Relaxed surfaces of YMn2Si2 (I4/mmm)

Miller indices refer to the conventional cell with roughly a = 4.0 Å, c = 10.2 Å. A slab's termination, or an adsorbate's site, needn't be the most stable one. Unless it was free, the lattice is the bulk crystal's, which may come from another functional.

A (001) slab (4 Mn, 4 Si and 2 Y atoms, net moment 1 μB), relaxed in r2SCAN with the first 5 atoms held:
10
Lattice="3.8823 0 0 0 3.8823 0 0 0 24.5499" pbc="T T F"
Mn 1.941 0 10.272
Mn 0 1.941 10.272
Si 0 0 11.657
Y 1.941 1.941 12.893
Si 0 0 14.129
Y 0 0 7.906
Si 1.941 1.941 8.839
Mn 1.941 0 15.563
Mn 0 1.941 15.563
Si 1.941 1.941 16.839

A (001) slab (8 Mn, 8 Si and 4 Y atoms), relaxed in r2SCAN:
20
Lattice="3.8823 0 0 0 7.7645 0 0 0 25.7861" pbc="T T F"
Y 0 0 7.885
Si 1.941 1.939 8.812
Si 1.941 5.825 8.812
Mn 0 1.938 10.238
Mn 1.941 3.882 10.211
Mn 0 5.826 10.238
Mn 1.941 0 10.289
Si 0 3.882 11.646
Si 0 0 11.666
Y 1.941 1.941 12.893
Y 1.941 5.823 12.893
Si 0 0 14.141
Si 0 3.882 14.12
Mn 0 1.944 15.548
Mn 1.941 3.882 15.498
Mn 0 5.82 15.548
Mn 1.941 0 15.575
Si 1.941 1.943 16.975
Si 1.941 5.821 16.975
Y 0 3.882 17.901

A (103) slab (16 Mn, 16 Si and 8 Y atoms), relaxed in r2SCAN:
40
Lattice="3.8823 0 0 0 15.6718 0 0 0 24.3917" pbc="T T F"
Mn 1.941 7.432 7.735
Mn 0 15.267 7.735
Si 1.941 5.036 7.898
Si 0 12.872 7.898
Y 0 2.948 8.351
Y 1.941 10.783 8.351
Si 1.941 0.686 8.613
Si 0 8.522 8.613
Mn 0 6.032 8.931
Mn 1.941 13.868 8.931
Mn 1.941 4.64 10.277
Mn 0 12.476 10.277
Si 1.941 2.273 10.515
Si 0 10.109 10.515
Y 0 0.022 10.902
Y 1.941 7.858 10.902
Si 0 5.565 11.295
Si 1.941 13.401 11.295
Mn 0 3.196 11.546
Mn 1.941 11.032 11.546
Mn 1.941 1.755 12.846
Mn 0 9.591 12.846
Si 0 7.221 13.096
Si 1.941 15.057 13.096
Y 1.941 4.929 13.49
Y 0 12.765 13.49
Si 0 2.678 13.877
Si 1.941 10.514 13.877
Mn 0 0.31 14.114
Mn 1.941 8.146 14.114
Mn 0 6.755 15.46
Mn 1.941 14.591 15.46
Si 0 4.265 15.779
Si 1.941 12.1 15.779
Y 1.941 2.003 16.041
Y 0 9.839 16.041
Si 1.941 7.751 16.493
Si 0 15.587 16.493
Mn 1.941 5.355 16.656
Mn 0 13.191 16.656

A (104) slab (20 Mn, 20 Si and 10 Y atoms, net moment 0.2 μB), relaxed in r2SCAN with the first 15 atoms held:
50
Lattice="3.8823 0 0 0 18.7379 0 0 0 26.2866" pbc="T T F"
Si 0 10.061 11.995
Mn 0 3.076 12.057
Si 0 5.46 12.119
Y 1.941 7.76 12.057
Mn 0 12.445 12.057
Mn 1.941 1.467 13.143
Mn 1.941 10.836 13.143
Y 0 15.52 13.143
Si 1.941 17.821 13.081
Si 1.941 13.22 13.205
Y 1.941 4.543 14.23
Si 0 6.843 14.168
Mn 0 9.227 14.23
Mn 0 18.596 14.23
Si 0 2.242 14.291
Mn 0 0.092 7.7
Si 0 16.462 7.775
Si 1.941 5.421 8.69
Si 1.941 1.021 8.792
Mn 1.941 17.254 8.787
Y 0 3.298 8.862
Mn 1.941 7.82 8.852
Si 0 13.247 9.785
Mn 0 6.26 9.851
Si 0 8.783 9.881
Mn 0 15.604 9.91
Y 1.941 11.063 9.964
Si 1.941 2.311 10.906
Mn 1.941 14.024 10.937
Y 0 0.032 11.001
Mn 1.941 4.685 10.989
Si 1.941 16.424 11.042
Si 1.941 14.617 15.216
Mn 1.941 7.629 15.293
Y 0 12.299 15.305
Mn 1.941 17.003 15.308
Si 1.941 10.007 15.38
Y 1.941 1.271 16.305
Si 0 3.54 16.4
Mn 0 6.063 16.437
Mn 0 15.41 16.361
Si 0 17.825 16.518
Mn 1.941 4.506 17.421
Y 0 9.04 17.424
Si 1.941 11.317 17.484
Mn 1.941 13.845 17.505
Si 1.941 6.903 17.593
Y 1.941 16.756 18.394
Mn 0 12.289 18.506
Si 0 14.697 18.685

A (105) slab (24 Mn, 24 Si and 12 Y atoms, net moment 0.4 μB), relaxed in r2SCAN:
60
Lattice="3.8823 0 0 0 22.0625 0 0 0 26.3711" pbc="T T F"
Si 0 2.951 7.738
Y 1.941 0.871 7.834
Si 1.941 14.058 7.942
Mn 1.941 16.423 8.114
Mn 0 5.337 8.15
Mn 1.941 3.684 8.995
Mn 0 14.746 9.027
Si 1.941 6.213 9.265
Si 0 17.247 9.286
Y 0 8.47 9.588
Si 1.941 10.658 9.647
Y 1.941 19.499 9.602
Si 0 21.682 9.594
Mn 0 2.007 9.981
Mn 1.941 12.996 9.985
Mn 1.941 0.317 10.886
Mn 0 11.321 10.862
Si 1.941 2.687 11.197
Si 0 13.701 11.192
Y 0 4.998 11.337
Y 1.941 16.045 11.376
Si 1.941 7.274 11.5
Si 0 18.327 11.517
Mn 1.941 9.626 11.828
Mn 0 20.692 11.797
Mn 0 7.932 12.724
Mn 1.941 18.974 12.716
Si 0 10.292 13.035
Si 1.941 21.333 13.029
Y 0 1.566 13.158
Y 1.941 12.602 13.213
Si 1.941 3.876 13.336
Si 0 14.897 13.342
Mn 1.941 6.235 13.647
Mn 0 17.256 13.655
Mn 0 4.541 14.543
Mn 1.941 15.539 14.574
Si 0 6.894 14.871
Si 1.941 17.903 14.854
Y 1.941 9.169 15.034
Y 0 20.185 14.996
Si 1.941 0.467 15.179
Si 0 11.481 15.174
Mn 1.941 2.846 15.51
Mn 0 13.85 15.485
Mn 0 1.172 16.386
Mn 1.941 12.161 16.39
Si 0 3.51 16.724
Y 1.941 5.698 16.784
Si 1.941 14.548 16.777
Y 0 16.731 16.769
Si 0 7.954 17.106
Si 1.941 18.984 17.086
Mn 1.941 21.485 17.344
Mn 0 10.484 17.376
Mn 1.941 8.831 18.221
Mn 0 19.808 18.257
Si 0 0.109 18.429
Y 0 13.296 18.538
Si 1.941 11.217 18.633

A (116) slab (28 Mn, 28 Si and 14 Y atoms), relaxed in r2SCAN:
70
Lattice="5.4903 0 0 0 19.5257 0 0 0 25.0086" pbc="T T F"
Si 0 7.619 7.742
Si 0 17.381 7.742
Mn 1.351 9.567 8.049
Mn 4.139 9.567 8.049
Mn 1.351 19.33 8.049
Mn 4.139 19.33 8.049
Y 0 4.724 8.228
Y 0 14.487 8.228
Si 0 1.825 8.407
Si 0 11.588 8.407
Si 2.745 5.224 9.075
Si 2.745 14.987 9.075
Y 2.745 2.373 9.582
Mn 1.414 7.157 9.584
Mn 4.076 7.157 9.584
Y 2.745 12.135 9.582
Mn 1.414 16.92 9.584
Mn 4.076 16.92 9.584
Si 2.745 9.098 9.992
Si 2.745 18.861 9.992
Si 0 2.961 10.595
Si 0 12.724 10.595
Y 0 0.015 11.044
Mn 1.38 4.873 11.046
Mn 4.11 4.873 11.046
Y 0 9.777 11.044
Mn 1.38 14.636 11.046
Mn 4.11 14.636 11.046
Si 0 6.768 11.477
Si 0 16.531 11.477
Si 2.745 0.692 12.05
Si 2.745 10.455 12.05
Mn 1.365 2.566 12.504
Mn 4.125 2.566 12.504
Y 2.745 7.447 12.504
Mn 1.365 12.329 12.504
Mn 4.125 12.329 12.504
Y 2.745 17.21 12.504
Si 2.745 4.439 12.958
Si 2.745 14.202 12.958
Si 0 8.126 13.531
Si 0 17.889 13.531
Mn 1.38 0.258 13.962
Mn 4.11 0.258 13.962
Y 0 5.117 13.964
Mn 1.38 10.021 13.962
Mn 4.11 10.021 13.962
Y 0 14.88 13.964
Si 0 2.17 14.413
Si 0 11.933 14.413
Si 2.745 5.796 15.016
Si 2.745 15.559 15.016
Y 2.745 2.759 15.427
Mn 1.414 7.737 15.425
Mn 4.076 7.737 15.425
Y 2.745 12.522 15.427
Mn 1.414 17.5 15.425
Mn 4.076 17.5 15.425
Si 2.745 9.67 15.933
Si 2.745 19.433 15.933
Si 0 3.306 16.602
Si 0 13.069 16.602
Y 0 0.407 16.781
Y 0 10.17 16.781
Mn 1.351 5.327 16.96
Mn 4.139 5.327 16.96
Mn 1.351 15.09 16.96
Mn 4.139 15.09 16.96
Si 0 7.276 17.266
Si 0 17.039 17.266
